Relaxed structures from a DFT study of CN adsorbed on Si-terminated NbSi2(10-12)

They can include metastable forms and reference structures, such as a clean host or a free molecule. Learned potentials proposed many of the starting structures, and made any amorphous part.

A slab (CNNb27Si60), relaxed in rev-vdW-DF2 with the first 45 atoms held:
89
Lattice="14.3393 0 0 -4.658 10.7008 0 0 0 22.5" pbc="T T F"
Si 10.837 1.617 6
Si 6.56 2.243 6.037
Si -0.275 5.184 6
Si 9.787 5.81 6.037
Si 2.952 8.751 6
Si -1.325 9.377 6.037
Si 13.782 0.504 6.487
Si 2.67 4.071 6.487
Si 5.897 7.638 6.487
Nb 8.364 0.541 6.881
Si 4.105 1.081 6.863
Nb 11.592 4.108 6.881
Si 7.332 4.648 6.863
Nb 0.479 7.674 6.881
Si 10.559 8.215 6.863
Nb 0.284 2.986 7.313
Nb 3.511 6.553 7.313
Nb 6.738 10.12 7.313
Nb 1.702 0.082 7.744
Nb 4.929 3.648 7.744
Nb 8.156 7.215 7.744
Si 9.119 3.031 7.763
Si -1.993 6.598 7.763
Si 1.234 10.165 7.763
Si 12.238 1.901 8.138
Si 1.126 5.468 8.138
Si 4.353 9.035 8.138
Si 6.803 2.023 8.588
Si 2.526 2.649 8.626
Si 10.03 5.59 8.588
Si 5.753 6.216 8.626
Si -1.082 9.157 8.588
Si 8.981 9.783 8.626
Si 9.748 0.911 9.076
Si -1.364 4.478 9.076
Si 1.863 8.045 9.076
Nb 4.331 0.947 9.47
Si 0.071 1.487 9.451
Nb 7.558 4.514 9.47
Si 3.298 5.054 9.451
Nb 10.785 8.081 9.47
Si 6.525 8.621 9.451
Nb 10.589 3.393 9.901
Nb -0.523 6.96 9.901
Nb 2.704 10.526 9.901
Nb 12.005 0.489 10.308
Si 5.073 3.429 10.341
Nb 0.89 4.055 10.325
Si 8.335 6.995 10.316
Nb 4.122 7.612 10.34
Si -2.802 10.557 10.312
Si 8.243 2.274 10.697
Si 11.445 5.87 10.71
Si 0.329 9.438 10.71
Si 6.028 6.044 11.123
Si 2.752 2.418 11.202
Si 12.845 3.073 11.182
Si 1.72 6.666 11.222
Si 9.202 9.562 11.233
Si 4.932 10.188 11.188
Si 5.697 1.351 11.724
Si 8.928 4.86 11.707
Si -2.173 8.453 11.706
Nb 0.298 1.374 12.05
Nb 3.54 4.947 12.035
Nb 6.796 8.55 12.018
Si 10.459 1.922 12.207
Si -0.671 5.457 12.171
Si 2.53 9.02 12.245
Nb 3.352 0.189 12.384
Nb 9.833 7.33 12.405
Nb 6.469 3.868 12.514
Si 12.268 0.281 12.938
Nb 7.959 0.91 12.88
Nb 11.17 4.446 12.868
Nb 0.069 8.007 12.867
Si 1.281 3.66 12.993
Si 4.516 7.73 12.991
Si 7.528 6.303 13.147
Si -3.685 9.763 13.198
Si 4.037 2.559 13.296
Si 12.817 2.644 13.585
Si 8.889 3.296 13.626
C 5.288 5.225 13.575
Si 1.426 5.954 13.585
Si -2.194 6.836 13.597
Si 5.252 10.107 13.621
Si 1.031 10.431 13.615
N 4.441 6.126 13.857

A slab (CNNb27Si60), relaxed in rev-vdW-DF2 with the first 45 atoms held:
89
Lattice="14.3393 0 0 -4.658 10.7008 0 0 0 22.5" pbc="T T F"
Si 10.837 1.617 6
Si 6.56 2.243 6.037
Si -0.275 5.184 6
Si 9.787 5.81 6.037
Si 2.952 8.751 6
Si -1.325 9.377 6.037
Si 13.782 0.504 6.487
Si 2.67 4.071 6.487
Si 5.897 7.638 6.487
Nb 8.364 0.541 6.881
Si 4.105 1.081 6.863
Nb 11.592 4.108 6.881
Si 7.332 4.648 6.863
Nb 0.479 7.674 6.881
Si 10.559 8.215 6.863
Nb 0.284 2.986 7.313
Nb 3.511 6.553 7.313
Nb 6.738 10.12 7.313
Nb 1.702 0.082 7.744
Nb 4.929 3.648 7.744
Nb 8.156 7.215 7.744
Si 9.119 3.031 7.763
Si -1.993 6.598 7.763
Si 1.234 10.165 7.763
Si 12.238 1.901 8.138
Si 1.126 5.468 8.138
Si 4.353 9.035 8.138
Si 6.803 2.023 8.588
Si 2.526 2.649 8.626
Si 10.03 5.59 8.588
Si 5.753 6.216 8.626
Si -1.082 9.157 8.588
Si 8.981 9.783 8.626
Si 9.748 0.911 9.076
Si -1.364 4.478 9.076
Si 1.863 8.045 9.076
Nb 4.331 0.947 9.47
Si 0.071 1.487 9.451
Nb 7.558 4.514 9.47
Si 3.298 5.054 9.451
Nb 10.785 8.081 9.47
Si 6.525 8.621 9.451
Nb 10.589 3.393 9.901
Nb -0.523 6.96 9.901
Nb 2.704 10.526 9.901
Nb 12.003 0.504 10.309
Si 5.084 3.417 10.326
Nb 0.893 4.061 10.309
Si 8.305 6.985 10.318
Nb 4.12 7.623 10.304
Si -2.788 10.564 10.346
Si 8.213 2.309 10.709
Si 11.448 5.859 10.725
Si 0.33 9.442 10.717
Si 1.731 6.606 11.145
Si 12.834 3.071 11.198
Si 9.168 9.56 11.197
Si 4.954 10.198 11.165
Si 2.712 2.412 11.259
Si 5.946 5.991 11.255
Si -2.187 8.413 11.61
Si 5.693 1.297 11.733
Si 8.934 4.893 11.718
Nb 0.301 1.375 12.037
Nb 3.532 4.938 12.043
Nb 6.761 8.511 12.036
Si 10.458 1.903 12.22
Si -0.666 5.485 12.249
Si 2.578 9.025 12.184
Nb 6.575 3.76 12.413
Nb 9.776 7.362 12.416
Nb 3.325 0.123 12.575
Si 12.267 0.215 12.947
Nb 7.982 0.888 12.854
Si 1.126 3.802 12.945
Nb 11.19 4.433 12.881
Si 4.375 7.395 12.934
Nb 0.06 8.046 12.859
Si 4.199 2.654 13.201
Si 7.419 6.199 13.204
Si -3.814 9.785 13.22
Si 12.772 2.558 13.597
Si 8.912 3.307 13.62
Si 1.761 6.228 13.554
Si -2.321 6.873 13.617
Si 4.986 9.79 13.567
Si 1.141 10.424 13.657
C -1.47 9.368 14.1
N -1.447 8.198 14.58

A slab (CNNb27Si60), relaxed in rev-vdW-DF2 with the first 45 atoms held:
89
Lattice="14.3393 0 0 -4.658 10.7008 0 0 0 22.5" pbc="T T F"
Si 10.837 1.617 6
Si 6.56 2.243 6.037
Si -0.275 5.184 6
Si 9.787 5.81 6.037
Si 2.952 8.751 6
Si -1.325 9.377 6.037
Si 13.782 0.504 6.487
Si 2.67 4.071 6.487
Si 5.897 7.638 6.487
Nb 8.364 0.541 6.881
Si 4.105 1.081 6.863
Nb 11.592 4.108 6.881
Si 7.332 4.648 6.863
Nb 0.479 7.674 6.881
Si 10.559 8.215 6.863
Nb 0.284 2.986 7.313
Nb 3.511 6.553 7.313
Nb 6.738 10.12 7.313
Nb 1.702 0.082 7.744
Nb 4.929 3.648 7.744
Nb 8.156 7.215 7.744
Si 9.119 3.031 7.763
Si -1.993 6.598 7.763
Si 1.234 10.165 7.763
Si 12.238 1.901 8.138
Si 1.126 5.468 8.138
Si 4.353 9.035 8.138
Si 6.803 2.023 8.588
Si 2.526 2.649 8.626
Si 10.03 5.59 8.588
Si 5.753 6.216 8.626
Si -1.082 9.157 8.588
Si 8.981 9.783 8.626
Si 9.748 0.911 9.076
Si -1.364 4.478 9.076
Si 1.863 8.045 9.076
Nb 4.331 0.947 9.47
Si 0.071 1.487 9.451
Nb 7.558 4.514 9.47
Si 3.298 5.054 9.451
Nb 10.785 8.081 9.47
Si 6.525 8.621 9.451
Nb 10.589 3.393 9.901
Nb -0.523 6.96 9.901
Nb 2.704 10.526 9.901
Nb 12.005 0.495 10.302
Si 5.075 3.426 10.323
Nb 0.894 4.061 10.311
Si 8.327 7.007 10.32
Nb 4.125 7.626 10.301
Si -2.799 10.563 10.319
Si 8.234 2.294 10.702
Si 11.452 5.867 10.71
Si 0.336 9.435 10.708
Si 2.724 2.424 11.232
Si 12.837 3.075 11.182
Si 1.72 6.64 11.185
Si 9.184 9.57 11.248
Si 4.942 10.202 11.169
Si 5.942 5.993 11.307
Si 5.707 1.315 11.706
Si -2.165 8.471 11.704
Si 8.922 4.888 11.756
Nb 0.312 1.386 12.035
Nb 3.526 4.954 12.035
Nb 6.752 8.545 12.015
Si 10.489 1.883 12.18
Si -0.642 5.466 12.213
Si 2.57 9.031 12.21
Nb 3.36 0.206 12.404
Nb 6.592 3.729 12.438
Nb 9.844 7.345 12.393
Si 12.275 0.235 12.944
Nb 7.972 0.876 12.866
Si 1.163 3.798 12.95
Nb 11.195 4.452 12.872
Si 4.355 7.379 12.936
Nb 0.085 8.022 12.867
Si 4.163 2.633 13.203
Si 7.519 6.404 13.228
Si -3.689 9.771 13.205
Si 12.816 2.603 13.581
Si 8.992 3.194 13.605
Si 1.69 6.163 13.582
Si -2.183 6.862 13.591
Si 4.961 9.761 13.577
Si 1.037 10.425 13.604
C 6.705 4.824 14.284
N 6.996 5.793 14.963
